Relaxed structures from a DFT study of the Si adatom on Si-terminated C40 NbSi2(10-11)

They can include metastable forms and reference structures, such as a clean host or a free molecule. Learned potentials proposed many of the starting structures, and made any amorphous part.

A slab (Nb21Si52), relaxed in r2SCAN with the first 33 atoms held:
73
Lattice="7.1914 7.782 0 -7.1914 7.782 0 0 0 24" pbc="T T F"
Nb 1.199 2.395 6.5
Si -5.934 7.565 6.529
Si -1.14 7.565 6.529
Si 3.654 7.565 6.529
Nb -1.198 10.177 6.5
Nb 3.596 10.177 6.5
Si 0 4.656 7.028
Si -2.397 12.438 7.028
Si 2.397 12.438 7.028
Si -3.654 6.863 7.642
Si 1.14 6.863 7.642
Si 5.934 6.863 7.642
Si -1.257 1.638 7.699
Si -3.654 9.42 7.699
Si 1.14 9.421 7.699
Si -2.397 3.845 8.313
Si 2.397 3.845 8.313
Si 0 11.627 8.313
Nb -1.198 6.106 8.841
Nb 3.596 6.106 8.841
Si -5.934 8.718 8.812
Si -1.14 8.718 8.812
Si 3.654 8.718 8.812
Nb 1.199 13.888 8.841
Nb 0 3.143 9.426
Nb -2.397 10.925 9.426
Nb 2.397 10.925 9.426
Si -3.537 5.35 10.04
Si 1.257 5.35 10.04
Nb -3.596 7.962 10.012
Nb 1.199 7.962 10.012
Nb 5.993 7.962 10.012
Si -1.14 13.132 10.04
Si -4.787 10.232 10.502
Si -0.002 10.224 10.491
Si 4.779 10.244 10.521
Si 3.554 4.656 11.147
Si 1.139 12.456 11.134
Si -1.249 4.675 11.169
Si -6.034 7.181 11.233
Si -1.253 7.197 11.219
Si 3.543 7.171 11.23
Si 0.048 1.586 11.781
Si -2.434 9.429 11.823
Si 2.449 9.387 11.855
Si -3.535 6.529 12.222
Nb 1.248 3.869 12.321
Nb -1.189 11.647 12.306
Nb -3.571 3.914 12.425
Si 1.223 6.497 12.44
Si -1.173 14.267 12.411
Nb -0.029 8.748 12.895
Nb 4.82 8.721 12.921
Nb -4.8 8.767 12.983
Si 1.171 10.931 13.212
Si -1.031 3.119 13.286
Nb 3.612 5.754 13.496
Si -3.539 11 13.46
Nb 1.221 13.512 13.534
Nb -1.212 5.719 13.588
Si 0.021 0.192 13.979
Si 2.376 8.019 14.017
Si -2.337 8.135 14.05
Si -3.631 6.012 14.535
Si 1.113 2.651 14.748
Si 1.264 5.166 14.678
Si -1.186 12.943 14.653
Si -1.212 10.429 14.773
Si -2.492 3.724 15.025
Si 2.366 11.557 15.094
Si -1.075 1.797 15.404
Si 1.059 9.528 15.42
Si -3.577 9.67 15.485

A slab (Nb21Si52), relaxed in r2SCAN with the first 33 atoms held:
73
Lattice="7.1914 7.782 0 -7.1914 7.782 0 0 0 24" pbc="T T F"
Nb 1.199 2.395 6.5
Si -5.934 7.565 6.529
Si -1.14 7.565 6.529
Si 3.654 7.565 6.529
Nb -1.198 10.177 6.5
Nb 3.596 10.177 6.5
Si 0 4.656 7.028
Si -2.397 12.438 7.028
Si 2.397 12.438 7.028
Si -3.654 6.863 7.642
Si 1.14 6.863 7.642
Si 5.934 6.863 7.642
Si -1.257 1.638 7.699
Si -3.654 9.42 7.699
Si 1.14 9.421 7.699
Si -2.397 3.845 8.313
Si 2.397 3.845 8.313
Si 0 11.627 8.313
Nb -1.198 6.106 8.841
Nb 3.596 6.106 8.841
Si -5.934 8.718 8.812
Si -1.14 8.718 8.812
Si 3.654 8.718 8.812
Nb 1.199 13.888 8.841
Nb 0 3.143 9.426
Nb -2.397 10.925 9.426
Nb 2.397 10.925 9.426
Si -3.537 5.35 10.04
Si 1.257 5.35 10.04
Nb -3.596 7.962 10.012
Nb 1.199 7.962 10.012
Nb 5.993 7.962 10.012
Si -1.14 13.132 10.04
Si -4.794 10.229 10.49
Si -0.015 10.248 10.536
Si 4.794 10.23 10.51
Si 3.546 4.677 11.142
Si -1.246 4.644 11.152
Si -6.045 7.189 11.213
Si -1.26 7.163 11.229
Si 3.536 7.204 11.233
Si 1.158 12.437 11.167
Si -0.037 1.643 11.827
Si -2.359 9.397 11.825
Si 2.394 9.408 11.839
Nb -3.563 3.87 12.32
Nb 1.215 3.858 12.307
Si 6.037 6.543 12.258
Si -3.555 6.503 12.425
Si 1.24 6.472 12.418
Nb -1.17 11.689 12.439
Nb -4.83 8.741 12.912
Nb 0.012 8.722 12.896
Nb 4.768 8.774 12.974
Si -3.62 10.936 13.255
Si -1.147 3.211 13.454
Nb 3.636 5.735 13.545
Nb -1.181 5.752 13.496
Si 1.303 10.974 13.469
Nb 1.228 13.567 13.508
Si 0.022 0.323 14.03
Si 2.405 7.979 14.029
Si -2.365 8.028 14.057
Si -1.148 13.637 14.547
Si 1.217 5.179 14.648
Si 1.108 2.635 14.727
Si -3.547 5.186 14.671
Si 3.583 10.473 14.749
Si -0.778 10.248 14.751
Si -2.574 11.605 15.278
Si -3.82 9.491 15.401
Si -1.183 1.863 15.486
Si 1.369 9.547 15.52

A slab (Nb21Si52), relaxed in r2SCAN with the first 33 atoms held:
73
Lattice="7.1914 7.782 0 -7.1914 7.782 0 0 0 24" pbc="T T F"
Nb 1.199 2.395 6.5
Si -5.934 7.565 6.529
Si -1.14 7.565 6.529
Si 3.654 7.565 6.529
Nb -1.198 10.177 6.5
Nb 3.596 10.177 6.5
Si 0 4.656 7.028
Si -2.397 12.438 7.028
Si 2.397 12.438 7.028
Si -3.654 6.863 7.642
Si 1.14 6.863 7.642
Si 5.934 6.863 7.642
Si -1.257 1.638 7.699
Si -3.654 9.42 7.699
Si 1.14 9.421 7.699
Si -2.397 3.845 8.313
Si 2.397 3.845 8.313
Si 0 11.627 8.313
Nb -1.198 6.106 8.841
Nb 3.596 6.106 8.841
Si -5.934 8.718 8.812
Si -1.14 8.718 8.812
Si 3.654 8.718 8.812
Nb 1.199 13.888 8.841
Nb 0 3.143 9.426
Nb -2.397 10.925 9.426
Nb 2.397 10.925 9.426
Si -3.537 5.35 10.04
Si 1.257 5.35 10.04
Nb -3.596 7.962 10.012
Nb 1.199 7.962 10.012
Nb 5.993 7.962 10.012
Si -1.14 13.132 10.04
Si -4.793 10.233 10.502
Si 0.008 10.229 10.507
Si 4.777 10.247 10.544
Si -1.238 4.663 11.162
Si 3.558 4.657 11.15
Si -6.053 7.176 11.233
Si -1.248 7.216 11.223
Si 3.527 7.193 11.235
Si 1.149 12.43 11.158
Si 0.02 1.599 11.794
Si -2.417 9.421 11.816
Si 2.397 9.43 11.856
Nb 1.23 3.858 12.332
Si -3.534 6.547 12.273
Nb -1.171 11.636 12.314
Si 1.215 6.495 12.388
Si -1.176 14.262 12.409
Nb -3.53 3.92 12.46
Nb -4.801 8.773 12.941
Nb -0.013 8.773 12.944
Nb 4.786 8.724 12.975
Si -1.07 3.133 13.392
Si -3.529 10.987 13.43
Nb -1.186 5.739 13.543
Nb 3.608 5.746 13.496
Si 1.229 11 13.476
Nb 1.197 13.545 13.481
Si 0.039 0.221 13.978
Si 2.342 7.928 14.067
Si -2.39 8.075 14.072
Si 1.241 5.189 14.644
Si -3.674 5.96 14.633
Si 3.287 10.215 14.612
Si 1.158 2.582 14.734
Si -1.174 12.976 14.66
Si -1.243 10.475 14.775
Si -2.37 4.077 15.284
Si -1.107 1.779 15.45
Si 1.104 9.499 15.49
Si -3.619 9.665 15.452

A slab (Nb21Si52), relaxed in r2SCAN with the first 33 atoms held:
73
Lattice="7.1914 7.782 0 -7.1914 7.782 0 0 0 24" pbc="T T F"
Nb 1.199 2.395 6.5
Si -5.934 7.565 6.529
Si -1.14 7.565 6.529
Si 3.654 7.565 6.529
Nb -1.198 10.177 6.5
Nb 3.596 10.177 6.5
Si 0 4.656 7.028
Si -2.397 12.438 7.028
Si 2.397 12.438 7.028
Si -3.654 6.863 7.642
Si 1.14 6.863 7.642
Si 5.934 6.863 7.642
Si -1.257 1.638 7.699
Si -3.654 9.42 7.699
Si 1.14 9.421 7.699
Si -2.397 3.845 8.313
Si 2.397 3.845 8.313
Si 0 11.627 8.313
Nb -1.198 6.106 8.841
Nb 3.596 6.106 8.841
Si -5.934 8.718 8.812
Si -1.14 8.718 8.812
Si 3.654 8.718 8.812
Nb 1.199 13.888 8.841
Nb 0 3.143 9.426
Nb -2.397 10.925 9.426
Nb 2.397 10.925 9.426
Si -3.537 5.35 10.04
Si 1.257 5.35 10.04
Nb -3.596 7.962 10.012
Nb 1.199 7.962 10.012
Nb 5.993 7.962 10.012
Si -1.14 13.132 10.04
Si -4.794 10.231 10.494
Si 0.004 10.236 10.509
Si 4.79 10.236 10.514
Si 3.541 4.649 11.149
Si -1.241 4.653 11.157
Si -6.06 7.179 11.239
Si -1.248 7.191 11.224
Si 3.543 7.186 11.242
Si 1.137 12.436 11.162
Si -0.042 1.639 11.832
Si -2.407 9.425 11.822
Si 2.399 9.41 11.825
Nb -3.564 3.893 12.339
Nb 1.217 3.859 12.322
Nb -1.18 11.645 12.341
Si -3.531 6.512 12.381
Si 1.232 6.497 12.408
Si 6.015 6.51 12.419
Nb -4.81 8.756 12.885
Nb 0.001 8.775 12.923
Nb 4.759 8.789 12.979
Si -3.604 10.978 13.388
Si 1.295 10.961 13.43
Si -1.128 3.215 13.487
Nb 3.622 5.726 13.511
Nb -1.173 5.765 13.493
Nb 1.198 13.55 13.548
Si -0.02 0.273 14.033
Si 2.401 7.981 14.023
Si -2.342 8.086 13.986
Si 1.247 5.207 14.643
Si 1.089 2.599 14.734
Si -3.383 5.088 14.72
Si -1.194 12.966 14.687
Si -0.859 10.488 14.815
Si 3.464 10.464 14.758
Si -4.749 7.255 15.188
Si -1.185 1.802 15.489
Si -3.853 9.419 15.477
Si 1.288 9.527 15.508

A slab (Nb21Si52), relaxed in r2SCAN with the first 33 atoms held:
73
Lattice="7.1914 7.782 0 -7.1914 7.782 0 0 0 24" pbc="T T F"
Nb 1.199 2.395 6.5
Si -5.934 7.565 6.529
Si -1.14 7.565 6.529
Si 3.654 7.565 6.529
Nb -1.198 10.177 6.5
Nb 3.596 10.177 6.5
Si 0 4.656 7.028
Si -2.397 12.438 7.028
Si 2.397 12.438 7.028
Si -3.654 6.863 7.642
Si 1.14 6.863 7.642
Si 5.934 6.863 7.642
Si -1.257 1.638 7.699
Si -3.654 9.42 7.699
Si 1.14 9.421 7.699
Si -2.397 3.845 8.313
Si 2.397 3.845 8.313
Si 0 11.627 8.313
Nb -1.198 6.106 8.841
Nb 3.596 6.106 8.841
Si -5.934 8.718 8.812
Si -1.14 8.718 8.812
Si 3.654 8.718 8.812
Nb 1.199 13.888 8.841
Nb 0 3.143 9.426
Nb -2.397 10.925 9.426
Nb 2.397 10.925 9.426
Si -3.537 5.35 10.04
Si 1.257 5.35 10.04
Nb -3.596 7.962 10.012
Nb 1.199 7.962 10.012
Nb 5.993 7.962 10.012
Si -1.14 13.132 10.04
Si -4.812 10.247 10.545
Si 0.001 10.233 10.502
Si 4.802 10.229 10.507
Si -1.248 4.648 11.158
Si 3.556 4.663 11.162
Si -6.061 7.193 11.236
Si -1.259 7.176 11.233
Si 3.546 7.216 11.223
Si 1.161 12.439 11.151
Si -2.377 9.381 11.794
Si 2.377 9.421 11.816
Si 0 1.648 11.856
Si 1.261 6.547 12.273
Nb -1.167 11.64 12.332
Nb 3.623 11.636 12.314
Si -3.573 6.481 12.409
Si -1.183 14.277 12.388
Nb 1.264 3.92 12.46
Nb -0.007 8.773 12.942
Nb 4.781 8.773 12.944
Nb -4.802 8.724 12.976
Si -3.467 10.915 13.392
Si 1.265 10.987 13.43
Si -1.169 3.218 13.477
Nb 3.608 5.74 13.543
Nb -1.201 5.763 13.481
Nb 1.21 13.528 13.496
Si -2.359 8.003 13.978
Si -0.056 0.146 14.067
Si 2.404 8.076 14.073
Si 0.889 2.433 14.612
Si 1.119 5.961 14.632
Si -1.156 12.97 14.644
Si -3.571 5.194 14.66
Si -1.239 10.364 14.734
Si 3.551 10.476 14.774
Si 2.423 4.078 15.282
Si -3.503 9.561 15.45
Si -1.294 1.717 15.489
Si 1.174 9.665 15.452

A slab (Nb21Si52), relaxed in r2SCAN with the first 33 atoms held:
73
Lattice="7.1914 7.782 0 -7.1914 7.782 0 0 0 24" pbc="T T F"
Nb 1.199 2.395 6.5
Si -5.934 7.565 6.529
Si -1.14 7.565 6.529
Si 3.654 7.565 6.529
Nb -1.198 10.177 6.5
Nb 3.596 10.177 6.5
Si 0 4.656 7.028
Si -2.397 12.438 7.028
Si 2.397 12.438 7.028
Si -3.654 6.863 7.642
Si 1.14 6.863 7.642
Si 5.934 6.863 7.642
Si -1.257 1.638 7.699
Si -3.654 9.42 7.699
Si 1.14 9.421 7.699
Si -2.397 3.845 8.313
Si 2.397 3.845 8.313
Si 0 11.627 8.313
Nb -1.198 6.106 8.841
Nb 3.596 6.106 8.841
Si -5.934 8.718 8.812
Si -1.14 8.718 8.812
Si 3.654 8.718 8.812
Nb 1.199 13.888 8.841
Nb 0 3.143 9.426
Nb -2.397 10.925 9.426
Nb 2.397 10.925 9.426
Si -3.537 5.35 10.04
Si 1.257 5.35 10.04
Nb -3.596 7.962 10.012
Nb 1.199 7.962 10.012
Nb 5.993 7.962 10.012
Si -1.14 13.132 10.04
Si -4.795 10.23 10.51
Si 0 10.229 10.49
Si 4.779 10.249 10.536
Si 1.149 12.46 11.142
Si 3.548 4.644 11.152
Si -1.239 4.655 11.168
Si -6.052 7.204 11.233
Si -1.25 7.189 11.213
Si 3.535 7.163 11.228
Si -0.003 1.626 11.839
Si -2.434 9.425 11.827
Si 2.436 9.398 11.825
Nb 1.231 3.87 12.32
Si -3.551 6.543 12.258
Nb -1.182 11.64 12.307
Nb -3.567 3.907 12.44
Si 1.239 6.503 12.425
Si -1.157 14.255 12.417
Nb -0.036 8.741 12.913
Nb 4.805 8.722 12.896
Nb -4.82 8.773 12.974
Si 1.174 10.936 13.256
Si -1.094 3.191 13.468
Nb -1.169 5.784 13.508
Nb 3.614 5.752 13.496
Si -3.544 10.992 13.453
Nb 1.239 13.518 13.545
Si 0.009 0.197 14.028
Si -2.374 8.104 14.031
Si 2.43 8.028 14.057
Si -3.545 5.856 14.547
Si -1.18 12.962 14.647
Si 1.185 2.69 14.749
Si 1.248 5.187 14.671
Si -1.288 10.418 14.727
Si 4.015 10.247 14.752
Si 2.22 11.604 15.279
Si 0.976 9.489 15.403
Si -1.029 1.763 15.518
Si -3.579 9.645 15.486

A slab (Nb21Si52), relaxed in r2SCAN with the first 33 atoms held:
73
Lattice="7.1914 7.782 0 -7.1914 7.782 0 0 0 24" pbc="T T F"
Nb 1.199 2.395 6.5
Si -5.934 7.565 6.529
Si -1.14 7.565 6.529
Si 3.654 7.565 6.529
Nb -1.198 10.177 6.5
Nb 3.596 10.177 6.5
Si 0 4.656 7.028
Si -2.397 12.438 7.028
Si 2.397 12.438 7.028
Si -3.654 6.863 7.642
Si 1.14 6.863 7.642
Si 5.934 6.863 7.642
Si -1.257 1.638 7.699
Si -3.654 9.42 7.699
Si 1.14 9.421 7.699
Si -2.397 3.845 8.313
Si 2.397 3.845 8.313
Si 0 11.627 8.313
Nb -1.198 6.106 8.841
Nb 3.596 6.106 8.841
Si -5.934 8.718 8.812
Si -1.14 8.718 8.812
Si 3.654 8.718 8.812
Nb 1.199 13.888 8.841
Nb 0 3.143 9.426
Nb -2.397 10.925 9.426
Nb 2.397 10.925 9.426
Si -3.537 5.35 10.04
Si 1.257 5.35 10.04
Nb -3.596 7.962 10.012
Nb 1.199 7.962 10.012
Nb 5.993 7.962 10.012
Si -1.14 13.132 10.04
Si -4.794 10.237 10.496
Si -0.016 10.242 10.53
Si 4.8 10.234 10.5
Si -1.252 4.647 11.147
Si 1.151 12.445 11.149
Si 3.551 4.684 11.162
Si -6.054 7.188 11.205
Si -1.259 7.163 11.225
Si 3.548 7.199 11.227
Si -0.023 1.651 11.791
Si -2.344 9.403 11.816
Si 2.384 9.413 11.825
Nb 3.6 11.664 12.31
Nb 1.214 3.846 12.351
Si -3.555 6.497 12.421
Si 1.251 6.464 12.412
Nb -1.167 11.682 12.398
Si -1.133 14.268 12.41
Nb -4.798 8.746 12.863
Nb 0.004 8.71 12.902
Nb 4.756 8.776 12.931
Si -3.587 10.948 13.274
Si -1.19 3.213 13.401
Si 1.272 10.983 13.448
Nb -1.178 5.742 13.503
Nb 1.252 13.56 13.47
Nb 3.653 5.794 13.592
Si 0.163 0.317 13.913
Si 2.369 7.997 14.017
Si -2.36 8.019 14.052
Si -3.54 5.202 14.667
Si 1.218 5.221 14.659
Si -0.75 10.33 14.716
Si 3.516 10.482 14.717
Si 1.172 2.531 14.766
Si 5.55 7.145 15.04
Si -2.546 11.682 15.275
Si -1.385 1.75 15.436
Si -3.749 9.527 15.372
Si 1.349 9.546 15.522
